Relaxed structures from a DFT study of these cases:
- an N vacancy with added 2 H near the interface of SiO2 on GaN(1-100)
- an N vacancy near the interface of SiO2 on GaN(1-100)

They can include metastable forms and reference structures, such as a clean host or a free molecule. Learned potentials proposed many of the starting structures, and made any amorphous part.

A periodic cell (Ga80H6N79O70Si35, charge +3), relaxed in r2SCAN:
270
Lattice="12.7344 0 0 0 10.3688 0 -0.7418 0.9081 25.2844" pbc="T T T"
N 10.877 4.716 0.47
Ga 10.896 2.741 0.602
Ga 1.397 2.8 0.635
N 1.385 4.756 0.644
N 4.572 4.848 0.605
Ga 10.929 7.945 0.625
Ga 1.392 8.047 0.609
N 10.847 9.902 0.622
N 1.46 10.031 0.574
N 7.709 4.634 0.707
Ga 7.739 8.024 0.67
Ga 4.59 2.891 0.764
Ga 4.544 8.069 0.764
N 4.617 10.023 0.796
Ga 7.728 2.712 0.92
N 7.695 9.986 0.883
Ga 12.519 0.25 1.464
Ga 12.485 5.439 1.467
N 2.974 2.246 1.646
N 12.513 2.199 1.553
Ga 6.157 5.444 1.635
Ga 9.324 5.385 1.563
Ga 2.963 5.49 1.559
N 9.342 7.329 1.614
N 12.54 7.39 1.574
Ga 9.339 0.224 1.699
Ga 2.983 0.296 1.656
N 9.394 2.168 1.72
N 2.925 7.43 1.656
N 6.153 7.385 1.655
Ga 6.142 0.28 1.802
N 6.106 2.219 1.805
N 12.502 4.807 3.343
Ga 12.509 2.845 3.384
N 2.966 4.83 3.409
N 9.338 4.796 3.426
Ga 9.345 7.999 3.439
Ga 12.524 8.034 3.397
N 12.521 9.995 3.354
Ga 9.363 2.844 3.502
Ga 2.961 2.876 3.459
N 6.145 4.823 3.479
Ga 2.941 8.049 3.47
Ga 6.153 8.026 3.482
N 2.961 10.005 3.474
N 9.345 9.953 3.511
Ga 6.141 2.875 3.571
N 6.143 9.972 3.585
Ga 1.349 0.279 4.33
Ga 10.958 0.255 4.344
Ga 10.942 5.45 4.317
Ga 1.352 5.458 4.302
Ga 4.535 0.278 4.416
Ga 7.76 0.258 4.417
N 1.354 2.232 4.356
N 4.529 2.229 4.431
N 7.764 2.214 4.431
N 10.959 2.209 4.394
Ga 4.539 5.471 4.362
Ga 7.755 5.453 4.362
N 1.351 7.408 4.389
N 4.54 7.415 4.4
N 7.753 7.395 4.398
N 10.951 7.398 4.372
Ga 1.361 2.877 6.175
Ga 4.547 2.882 6.23
Ga 7.753 2.873 6.234
Ga 10.936 2.872 6.199
N 1.363 4.83 6.171
N 4.553 4.833 6.215
N 7.749 4.825 6.218
N 10.932 4.826 6.185
Ga 1.367 8.059 6.204
Ga 4.548 8.059 6.22
Ga 7.746 8.053 6.214
Ga 10.945 8.052 6.193
N 1.362 10.014 6.192
N 10.941 10.005 6.208
N 4.544 10.007 6.25
N 7.748 10.002 6.258
Ga 2.947 0.291 7.106
Ga 6.142 0.286 7.125
Ga 9.349 0.289 7.107
Ga 12.522 0.287 7.105
N 2.945 2.241 7.124
N 6.153 2.241 7.149
N 12.515 2.239 7.135
Ga 2.95 5.478 7.091
Ga 6.15 5.476 7.105
Ga 9.346 5.471 7.097
Ga 12.518 5.477 7.09
N 9.352 7.421 7.131
N 9.348 2.241 7.162
N -0.208 7.427 7.177
N 2.953 7.428 7.16
N 6.145 7.425 7.157
Ga -0.224 2.898 8.933
Ga 2.965 2.897 8.922
N 2.955 4.85 8.947
Ga 9.347 8.083 8.931
Ga 6.152 2.897 8.955
Ga 9.324 2.898 8.972
N 6.153 4.85 8.969
N 9.342 4.848 8.972
N -0.218 4.853 8.961
Ga -0.19 8.079 8.999
Ga 2.969 8.08 8.98
Ga 6.135 8.079 8.973
N -0.216 10.03 8.977
N 2.961 10.026 8.96
N 6.137 10.025 8.974
N 9.329 10.036 8.973
N 1.366 2.24 9.841
Ga 1.377 5.526 9.842
Ga 4.55 5.503 9.843
Ga 7.741 5.483 9.847
Ga 10.935 5.506 9.84
Ga 1.396 10.654 9.845
Ga 7.718 10.696 9.843
Ga 10.915 10.687 9.82
N 4.559 2.251 9.859
N 7.731 2.282 9.943
N 10.923 2.27 9.915
N 7.768 7.431 9.873
N 10.921 7.452 9.916
Ga 4.543 10.664 9.873
N 1.414 7.469 10.001
N 4.54 7.452 9.956
Ga 4.552 2.912 11.646
Ga 1.413 2.97 11.588
Ga 7.744 8.136 11.636
Ga 10.903 2.951 11.712
N 1.372 4.913 11.675
N 4.562 4.87 11.668
Ga 10.952 8.104 11.718
N 1.385 9.991 11.749
N 4.507 10.04 11.711
N 10.93 10.035 11.726
N 7.711 10.065 11.674
Ga 7.689 2.901 11.783
N 7.761 4.86 11.764
N 10.91 4.899 11.751
Ga 4.547 8.103 11.794
Ga 1.448 8.056 11.884
Ga -0.198 10.768 12.323
N 2.945 2.304 12.52
Ga 9.327 5.626 12.47
O -0.231 7.361 12.51
N -0.184 2.27 12.559
N 9.332 2.252 12.626
Ga 2.988 5.494 12.614
Ga 6.119 5.468 12.64
N 6.223 7.42 12.579
Ga 9.295 10.691 12.571
N 6.091 2.226 12.738
Ga -0.184 5.436 12.667
Ga 6.101 10.633 12.651
Ga 2.971 10.697 12.726
N 9.372 7.525 12.754
N 3.053 7.444 13.069
H 9.362 2.496 13.617
O 2.845 4.553 14.134
Si -0.001 2.823 14.218
Si 2.885 2.964 14.152
O -0.311 4.39 14.184
O 6.08 4.505 14.187
Si 6.255 8.046 14.22
O 6.012 9.623 14.176
O 9.191 9.903 14.187
H 2.829 10.353 14.2
Si 5.772 2.943 14.344
H 0.774 6.815 14.317
Si 9.095 8.33 14.339
H 1.056 6.197 14.615
O 1.477 2.406 14.751
O 4.273 2.487 14.821
O 5.124 7.101 14.884
Si 3.551 7.517 14.889
O 7.702 7.696 14.871
O 11.641 1.931 15.046
O 10.049 5.351 15.244
O 6.684 2.281 15.476
O 10.195 7.966 15.472
O 3.643 8.943 15.69
O 2.777 6.497 15.891
Si 10.716 6.61 16.069
O 12.238 6.766 16.428
O 8.09 4.082 16.649
Si 9.589 4.509 16.597
Si 11.492 2.04 16.66
Si 7.312 2.647 16.902
O 10.609 3.377 16.954
O 8.283 1.397 17.113
O 0.201 2.334 17.264
Si 3.915 9.145 17.302
O 10.769 0.788 17.355
O 9.984 5.919 17.517
Si 2.853 6.373 17.531
O 0.461 9.002 17.547
O 2.791 10.243 17.708
Si 0.108 7.449 17.803
O 3.715 7.668 17.962
O 5.311 9.623 17.984
O 3.48 5.01 18.115
O 1.348 6.494 18.137
Si 9.364 0.906 18.187
O 6.426 2.964 18.178
Si 1.456 9.864 18.532
O 8.974 9.852 18.773
Si 0.519 2.333 18.863
O 11.609 7.382 18.859
O 1.703 3.347 19.09
Si 10.267 6.557 19.144
O 0.834 0.797 19.22
O 9.459 2.077 19.302
Si 3.157 3.951 19.326
O 4.209 2.737 19.36
O 8.934 7.378 19.388
Si 5.781 2.494 19.593
Si 5.612 9.802 19.604
O 11.965 2.841 19.677
O 1.823 8.807 19.664
O 6.108 0.947 19.835
Si 8.498 8.849 19.949
O 6.886 8.89 20.079
O 10.517 5.407 20.195
Si 10.657 2.23 20.403
O 4.256 9.566 20.471
O 3.166 4.631 20.775
Si 2.923 8.692 20.841
O 11.005 11.104 20.842
O 6.38 3.291 20.862
O 3.421 7.184 20.884
O 5.537 5.731 21.19
O 8.22 5.1 21.272
O 9.382 9.1 21.282
O 10.15 3.245 21.545
Si 3.94 5.824 21.516
Si 6.693 4.679 21.629
Si 9.79 4.82 21.552
O 12.037 8.869 21.831
Si 10.737 9.847 21.826
O 2.054 9.061 22.13
Si 0.588 9.216 22.81
O 10.38 5.547 22.881
O 3.525 5.763 23.085
O 0.333 10.812 23.086
O 6.631 4.667 23.24
O 10.552 10.488 23.28
O 2.633 0.888 23.806
O 8.216 11.041 23.795
O 8.279 6.571 23.91
O 5.432 11.079 23.859
O 5.635 6.862 24.12
Si 1.093 1.269 24.225
Si 9.873 6.427 24.167
O 0.561 8.374 24.177
Si 9.736 1.064 24.271
O 0.761 2.83 24.324
Si 6.888 5.88 24.271
Si 4.042 6.631 24.343
O 10.432 7.906 24.344
O 10.063 2.632 24.361
H 7.088 8.728 24.45
Si 6.865 1.168 24.522
Si 4.031 1.31 24.467
O 4.077 2.906 24.507
O 3.457 8.103 24.484
O 6.979 2.737 24.653
H 0.666 6.025 24.969

A periodic cell (Ga80H6N79O70Si35, charge +3), relaxed in r2SCAN:
270
Lattice="12.7344 0 0 0 10.3688 0 -0.7418 0.9081 25.2844" pbc="T T T"
N 10.876 4.71 0.478
Ga 10.897 2.736 0.606
Ga 1.398 2.797 0.634
N 1.385 4.753 0.642
N 4.573 4.842 0.599
Ga 10.93 7.939 0.62
Ga 1.394 8.045 0.612
N 10.849 9.896 0.623
N 1.463 10.029 0.576
N 7.71 4.629 0.705
Ga 7.742 8.018 0.665
Ga 4.592 2.886 0.76
Ga 4.546 8.063 0.756
N 4.62 10.018 0.793
Ga 7.731 2.707 0.918
N 7.698 9.98 0.88
Ga 12.521 0.246 1.462
Ga 12.486 5.436 1.466
N 2.977 2.242 1.643
N 12.515 2.195 1.553
Ga 6.157 5.44 1.629
Ga 9.324 5.381 1.563
Ga 2.965 5.486 1.553
N 9.344 7.324 1.612
N 6.156 7.38 1.648
N 12.54 7.386 1.573
Ga 9.341 0.219 1.698
Ga 2.987 0.293 1.654
N 9.395 2.162 1.722
N 2.928 7.426 1.653
Ga 6.146 0.275 1.798
N 6.108 2.213 1.801
N 12.505 4.803 3.341
Ga 12.513 2.842 3.383
N 2.97 4.827 3.404
N 9.341 4.792 3.425
Ga 9.348 7.996 3.436
Ga 12.525 8.031 3.395
N 12.524 9.992 3.353
Ga 9.366 2.841 3.502
Ga 2.965 2.873 3.455
N 6.149 4.819 3.472
Ga 2.946 8.046 3.466
Ga 6.158 8.022 3.475
N 9.348 9.949 3.51
N 2.966 10.002 3.472
Ga 6.146 2.871 3.566
N 6.148 9.968 3.582
Ga 1.352 0.276 4.325
Ga 10.961 0.252 4.342
Ga 10.945 5.447 4.314
Ga 1.356 5.456 4.296
Ga 4.542 0.275 4.411
Ga 7.764 0.255 4.415
N 1.359 2.229 4.353
N 4.534 2.226 4.427
N 7.767 2.211 4.43
N 10.963 2.206 4.393
Ga 7.758 5.45 4.358
Ga 4.545 5.468 4.354
N 1.354 7.406 4.382
N 4.547 7.412 4.393
N 7.757 7.393 4.395
N 10.953 7.395 4.37
Ga 1.366 2.875 6.17
Ga 4.555 2.88 6.224
Ga 7.759 2.87 6.232
Ga 10.94 2.87 6.197
N 1.368 4.829 6.164
N 4.563 4.831 6.206
N 7.755 4.822 6.213
N 10.936 4.824 6.182
Ga 1.371 8.058 6.196
Ga 4.558 8.058 6.211
Ga 7.752 8.052 6.211
Ga 10.947 8.051 6.19
N 1.366 10.012 6.188
N 4.552 10.006 6.245
N 10.944 10.003 6.207
N 7.754 10 6.257
Ga -0.209 0.286 7.1
Ga 2.954 0.291 7.096
Ga 6.149 0.284 7.123
Ga 9.354 0.287 7.107
N 2.952 2.24 7.117
N 6.159 2.239 7.147
N 12.521 2.238 7.132
Ga 2.96 5.477 7.075
Ga 6.158 5.475 7.099
Ga 9.35 5.47 7.092
Ga 12.523 5.476 7.081
N 2.961 7.426 7.142
N 9.356 7.42 7.133
N 9.354 2.239 7.162
N -0.204 7.426 7.171
N 6.152 7.424 7.155
Ga -0.217 2.899 8.93
Ga 2.975 2.897 8.913
N 2.971 4.848 8.928
Ga 9.351 8.083 8.934
N 2.97 10.028 8.949
Ga 6.16 2.896 8.952
Ga 9.331 2.895 8.971
N 6.164 4.849 8.963
N 9.346 4.846 8.966
N -0.212 4.855 8.954
Ga -0.184 8.078 8.992
Ga 2.981 8.083 8.956
Ga 6.144 8.079 8.971
N -0.213 10.029 8.973
N 6.145 10.025 8.973
N 9.335 10.035 8.976
N 1.375 2.241 9.833
Ga 1.396 5.529 9.813
Ga 4.559 5.503 9.832
Ga 7.748 5.482 9.845
Ga 10.938 5.506 9.827
Ga 1.403 10.657 9.831
Ga 7.724 10.694 9.848
Ga 10.922 10.684 9.822
N 4.566 2.252 9.855
N 7.739 2.28 9.943
N 10.931 2.267 9.916
N 7.775 7.431 9.883
N 4.544 7.453 9.942
N 10.925 7.452 9.918
Ga 4.549 10.666 9.865
N 1.43 7.472 9.968
Ga 4.562 2.915 11.642
Ga 1.43 2.963 11.58
N 1.404 4.904 11.638
Ga 10.908 2.944 11.713
N 4.57 4.872 11.655
N 10.909 4.894 11.74
Ga 7.744 8.133 11.651
Ga 10.963 8.103 11.722
N 1.393 10.008 11.73
N 4.508 10.042 11.702
N 10.939 10.035 11.738
N 7.715 10.061 11.681
Ga 7.699 2.9 11.783
N 7.771 4.861 11.761
Ga 1.476 8.075 11.841
Ga 4.543 8.106 11.777
Ga -0.187 10.78 12.321
O -0.171 7.355 12.437
N 2.959 2.311 12.523
Ga 9.332 5.629 12.473
N 9.339 2.246 12.63
N -0.171 2.283 12.57
Ga -0.163 5.428 12.579
Ga 2.997 5.496 12.604
Ga 6.122 5.467 12.631
N 6.207 7.418 12.574
Ga 9.298 10.684 12.584
N 6.1 2.227 12.736
Ga 6.1 10.632 12.652
Ga 2.976 10.705 12.718
N 9.385 7.523 12.792
N 3.018 7.449 13.044
H 9.369 2.498 13.619
O -0.201 4.447 14.149
O 2.895 4.564 14.13
Si 0.03 2.863 14.224
Si 2.91 2.976 14.156
O 6.095 4.512 14.181
Si 6.201 8.036 14.217
O 5.975 9.617 14.17
O 9.171 9.897 14.201
H 2.812 10.358 14.188
Si 5.792 2.95 14.342
H 11.689 6.971 14.261
Si 9.051 8.328 14.385
H 11.87 6.293 14.511
O 1.5 2.425 14.762
O 4.296 2.486 14.823
O 5.05 7.094 14.863
Si 3.479 7.538 14.865
O 7.645 7.685 14.865
O 11.639 2.028 15.061
O 10.035 5.336 15.334
O 6.723 2.302 15.465
O 10.067 7.985 15.6
O 3.616 8.963 15.666
O 2.612 6.563 15.839
Si 10.692 6.635 16.115
O 12.189 6.834 16.561
Si 11.49 2.051 16.682
O 8.117 4.053 16.732
Si 9.606 4.511 16.697
Si 7.292 2.642 16.925
O 10.656 3.4 17.048
O 8.199 1.354 17.179
O 10.714 0.793 17.304
O 0.211 2.244 17.295
Si 3.887 9.144 17.281
Si 2.774 6.392 17.481
O 9.977 5.928 17.594
O 0.398 9.056 17.657
O 2.766 10.24 17.698
Si 0.066 7.499 17.926
O 3.691 7.652 17.903
O 3.416 5.012 18.02
O 5.282 9.61 17.977
O 6.347 2.999 18.148
Si 9.341 0.878 18.193
O 1.322 6.538 18.195
Si 1.464 9.891 18.583
O 9.008 9.808 18.781
Si 0.522 2.333 18.894
O 11.584 7.407 18.997
O 1.655 3.411 19.083
Si 10.247 6.55 19.213
O 0.913 0.832 19.317
O 9.452 2.042 19.314
Si 3.119 4.001 19.281
O 4.158 2.775 19.361
O 8.9 7.348 19.468
Si 5.732 2.519 19.573
Si 5.598 9.827 19.588
O 11.95 2.824 19.684
O 1.856 8.81 19.684
O 6.09 0.976 19.78
Si 8.487 8.844 19.972
O 6.874 8.925 20.078
O 10.508 5.368 20.228
Si 10.652 2.2 20.411
O 4.253 9.639 20.482
O 3.144 4.727 20.708
O 11.018 11.075 20.838
O 6.348 3.283 20.855
O 3.51 7.255 20.927
Si 2.947 8.734 20.87
O 5.553 5.726 21.182
O 8.219 5.049 21.303
O 9.362 9.108 21.31
Si 3.96 5.852 21.504
O 10.147 3.199 21.567
Si 6.683 4.656 21.636
Si 9.789 4.775 21.581
O 12.034 8.854 21.846
Si 10.734 9.834 21.836
O 2.054 9.077 22.149
Si 0.583 9.214 22.819
O 10.384 5.51 22.904
O 3.536 5.753 23.072
O 0.328 10.809 23.094
O 6.6 4.655 23.248
O 10.559 10.486 23.286
O 2.633 0.889 23.805
O 8.22 11.034 23.793
O 8.278 6.549 23.902
O 5.435 11.075 23.857
O 5.636 6.863 24.122
Si 1.094 1.268 24.226
Si 9.871 6.411 24.171
O 0.559 8.368 24.184
Si 9.739 1.061 24.273
O 0.762 2.829 24.324
Si 6.883 5.87 24.269
Si 4.043 6.623 24.334
O 10.426 7.893 24.341
O 10.063 2.629 24.366
H 7.101 8.721 24.445
Si 6.869 1.162 24.52
Si 4.034 1.307 24.464
O 4.084 2.902 24.505
O 3.454 8.094 24.479
O 6.99 2.73 24.652
H 0.664 6.022 24.967

A periodic cell (Ga80H6N79O70Si35, charge +2, net moment 1 μB), relaxed in r2SCAN:
270
Lattice="12.7344 0 0 0 10.3688 0 -0.7418 0.9081 25.2844" pbc="T T T"
N 10.871 4.716 0.509
Ga 10.897 2.741 0.613
Ga 1.395 2.802 0.637
N 1.381 4.757 0.642
N 4.578 4.851 0.583
Ga 10.946 7.949 0.634
Ga 1.391 8.049 0.596
N 10.846 9.9 0.643
N 1.458 10.034 0.576
N 7.708 4.631 0.711
Ga 4.588 2.893 0.754
Ga 7.734 8.034 0.761
Ga 4.529 8.07 0.76
N 4.615 10.021 0.799
Ga 7.729 2.712 0.919
N 7.69 9.979 0.891
Ga 12.524 0.25 1.475
Ga 12.488 5.438 1.483
Ga 2.964 5.487 1.55
N 2.977 2.248 1.642
N 12.514 2.198 1.557
Ga 6.152 5.431 1.634
Ga 9.323 5.37 1.579
N 9.342 7.324 1.616
N 2.923 7.428 1.649
N 12.547 7.39 1.581
Ga 9.348 0.229 1.711
Ga 2.978 0.298 1.657
N 9.388 2.166 1.726
N 6.147 7.38 1.655
Ga 6.129 0.286 1.809
N 6.105 2.219 1.801
N 12.506 4.804 3.349
Ga 12.512 2.843 3.393
N 2.97 4.83 3.398
N 9.338 4.794 3.434
Ga 12.53 8.034 3.405
N 12.523 9.994 3.357
Ga 9.363 2.841 3.514
Ga 2.963 2.876 3.461
N 6.147 4.82 3.473
Ga 2.939 8.047 3.469
Ga 6.149 8.028 3.501
Ga 9.348 8.004 3.465
N 2.963 10.003 3.47
N 9.344 9.951 3.514
Ga 6.144 2.872 3.577
N 6.146 9.97 3.585
Ga 1.351 0.276 4.339
Ga 10.946 5.442 4.332
Ga 1.357 5.453 4.31
Ga 4.532 0.277 4.422
Ga 7.762 0.259 4.431
Ga 10.963 0.253 4.357
N 1.359 2.229 4.352
N 4.532 2.227 4.425
N 7.763 2.212 4.431
N 10.96 2.206 4.392
Ga 7.755 5.446 4.375
Ga 4.539 5.464 4.365
N 1.355 7.404 4.382
N 4.541 7.409 4.388
N 7.753 7.392 4.393
N 10.952 7.392 4.365
Ga 1.364 2.869 6.184
Ga 4.553 2.875 6.239
Ga 7.759 2.865 6.249
Ga 10.938 2.863 6.213
N 1.367 4.823 6.163
N 4.562 4.825 6.204
N 7.754 4.817 6.214
N 10.933 4.818 6.183
Ga 7.752 8.047 6.231
Ga 10.947 8.046 6.206
Ga 1.369 8.053 6.208
Ga 4.556 8.053 6.223
N 1.365 10.007 6.184
N 4.549 10 6.242
N 10.943 9.996 6.202
N 7.755 9.995 6.255
Ga -0.209 0.275 7.121
Ga 2.947 0.284 7.115
Ga 6.147 0.277 7.133
Ga 9.359 0.278 7.132
N 2.951 2.233 7.113
N 6.157 2.231 7.144
N 12.519 2.228 7.126
Ga 2.957 5.467 7.092
Ga 6.157 5.464 7.116
Ga 9.351 5.459 7.117
Ga 12.522 5.465 7.101
N 2.963 7.417 7.131
N 6.15 7.415 7.147
N 9.354 7.411 7.127
N 9.351 2.232 7.161
N -0.206 7.415 7.16
Ga -0.223 2.88 8.944
Ga 2.966 2.879 8.932
N -0.216 4.839 8.95
N 2.971 4.832 8.926
Ga 9.356 8.073 8.949
N 2.96 10.019 8.944
Ga 6.162 2.879 8.968
Ga 9.337 2.876 8.994
N 6.166 4.833 8.961
N 9.346 4.829 8.968
Ga -0.185 8.062 9.005
Ga 2.982 8.075 8.961
Ga 6.147 8.062 8.984
N -0.213 10.009 8.959
N 6.146 10.008 8.961
N 9.347 10.024 8.972
N 1.371 2.226 9.82
N 4.566 2.232 9.847
Ga 1.39 5.505 9.835
Ga 4.558 5.483 9.842
N 7.737 2.261 9.941
N 10.932 2.251 9.911
Ga 7.751 5.46 9.871
Ga 10.939 5.481 9.862
N 1.439 7.448 9.938
N 4.547 7.433 9.932
N 7.771 7.41 9.87
N 10.923 7.428 9.905
Ga 1.377 10.64 9.878
Ga 4.545 10.645 9.866
Ga 7.733 10.672 9.854
Ga 10.948 10.66 9.883
Ga 1.376 2.905 11.6
Ga 4.555 2.887 11.649
N 1.387 4.866 11.64
Ga 10.944 2.882 11.741
N 4.571 4.844 11.651
N 10.912 4.854 11.747
Ga 7.753 8.102 11.657
Ga 10.964 8.107 11.723
N 1.384 10.004 11.701
N 4.519 10.01 11.685
N 7.713 10.032 11.665
N 10.952 10.023 11.715
Ga 7.706 2.869 11.803
N 7.773 4.832 11.77
Ga 1.486 8.092 11.821
Ga 4.549 8.075 11.786
O -0.145 7.333 12.335
N 2.948 2.28 12.501
Ga 9.345 5.594 12.508
N -0.173 2.224 12.584
N 9.34 2.212 12.625
Ga -0.172 5.428 12.621
Ga 2.978 5.459 12.595
N 6.21 7.378 12.573
Ga 6.109 10.597 12.648
Ga 9.324 10.643 12.569
N 6.094 2.188 12.729
Ga 6.121 5.426 12.652
Ga -0.184 10.592 12.732
Ga 2.951 10.675 12.67
N 9.36 7.504 12.751
N 3.027 7.418 13.02
H 9.377 2.453 13.618
H 11.655 6.67 13.983
Si 2.894 2.935 14.142
O 2.92 4.524 14.119
Si 0.025 2.848 14.215
O -0.144 4.443 14.167
O 6.074 4.447 14.185
Si 6.215 8.001 14.221
O 5.959 9.576 14.156
O 9.084 9.886 14.184
H -0.17 10.017 14.16
H 2.869 10.315 14.15
Si 5.771 2.884 14.351
Si 9.067 8.312 14.376
O 1.495 2.387 14.752
O 4.269 2.422 14.806
Si 3.478 7.512 14.836
O 5.051 7.064 14.858
O 7.66 7.661 14.868
O 11.603 2.097 15.073
O 10.069 5.322 15.256
Si 11.094 6.6 15.302
O 10.193 7.928 15.447
O 6.643 2.187 15.489
O 3.609 8.939 15.633
O 2.586 6.548 15.793
O 8.183 3.979 16.402
O 12.222 6.641 16.405
Si 11.489 2.154 16.689
Si 9.612 4.613 16.673
Si 7.381 2.646 16.842
O 8.267 1.35 17.143
O 10.643 3.465 17.062
O 0.232 2.369 17.273
Si 3.844 9.119 17.253
O 10.793 0.858 17.354
Si 2.702 6.374 17.436
O 0.37 8.942 17.552
O 2.704 10.2 17.652
O 9.652 5.725 17.811
Si -0.042 7.386 17.768
O 3.633 7.627 17.874
O 3.345 4.989 17.966
O 5.235 9.598 17.953
O 6.553 3.081 18.145
O 1.252 6.492 18.146
Si 9.391 0.9 18.188
Si 1.381 9.806 18.497
O 11.473 7.351 18.811
O 9.04 9.835 18.786
Si 0.527 2.302 18.866
Si 10.144 6.495 19.143
O 0.776 0.744 19.197
O 1.753 3.246 19.179
O 9.463 2.05 19.337
O 4.294 2.879 19.298
Si 3.149 3.999 19.252
Si 5.853 2.58 19.515
Si 5.586 9.869 19.544
O 8.878 7.379 19.569
O 1.833 8.791 19.649
O 6.106 1.014 19.701
O 11.989 2.839 19.693
Si 8.484 8.883 19.97
O 6.861 8.985 20.063
O 10.576 5.503 20.332
Si 10.674 2.241 20.406
O 4.23 9.702 20.443
O 3.167 4.78 20.66
Si 2.937 8.771 20.816
O 11.046 0.765 20.896
O 6.431 3.292 20.857
O 3.563 7.316 20.944
O 5.588 5.736 21.174
O 9.318 9.207 21.337
O 8.258 5.097 21.358
Si 3.993 5.887 21.464
O 10.177 3.246 21.567
Si 6.727 4.676 21.629
Si 9.838 4.827 21.591
O 12.011 8.872 21.847
Si 10.72 9.869 21.833
O 2.043 9.104 22.11
Si 0.578 9.228 22.789
O 10.393 5.487 22.983
O 3.589 5.772 23.048
O 0.325 10.822 23.091
O 6.607 4.683 23.255
O 10.566 10.471 23.322
O 2.631 0.889 23.813
O 8.214 11.009 23.822
O 8.284 6.608 23.949
O 5.433 11.059 23.87
O 5.665 6.915 24.147
Si 1.089 1.272 24.223
Si 9.881 6.419 24.2
O 0.576 8.384 24.165
Si 9.741 1.053 24.285
O 0.768 2.835 24.329
Si 6.895 5.89 24.273
Si 4.062 6.642 24.316
O 10.043 2.624 24.382
O 10.449 7.895 24.375
Si 6.862 1.162 24.523
Si 4.03 1.303 24.466
O 4.096 2.897 24.508
O 3.467 8.11 24.475
H 7.133 8.724 24.498
O 6.985 2.729 24.653
H 0.653 6.025 24.966
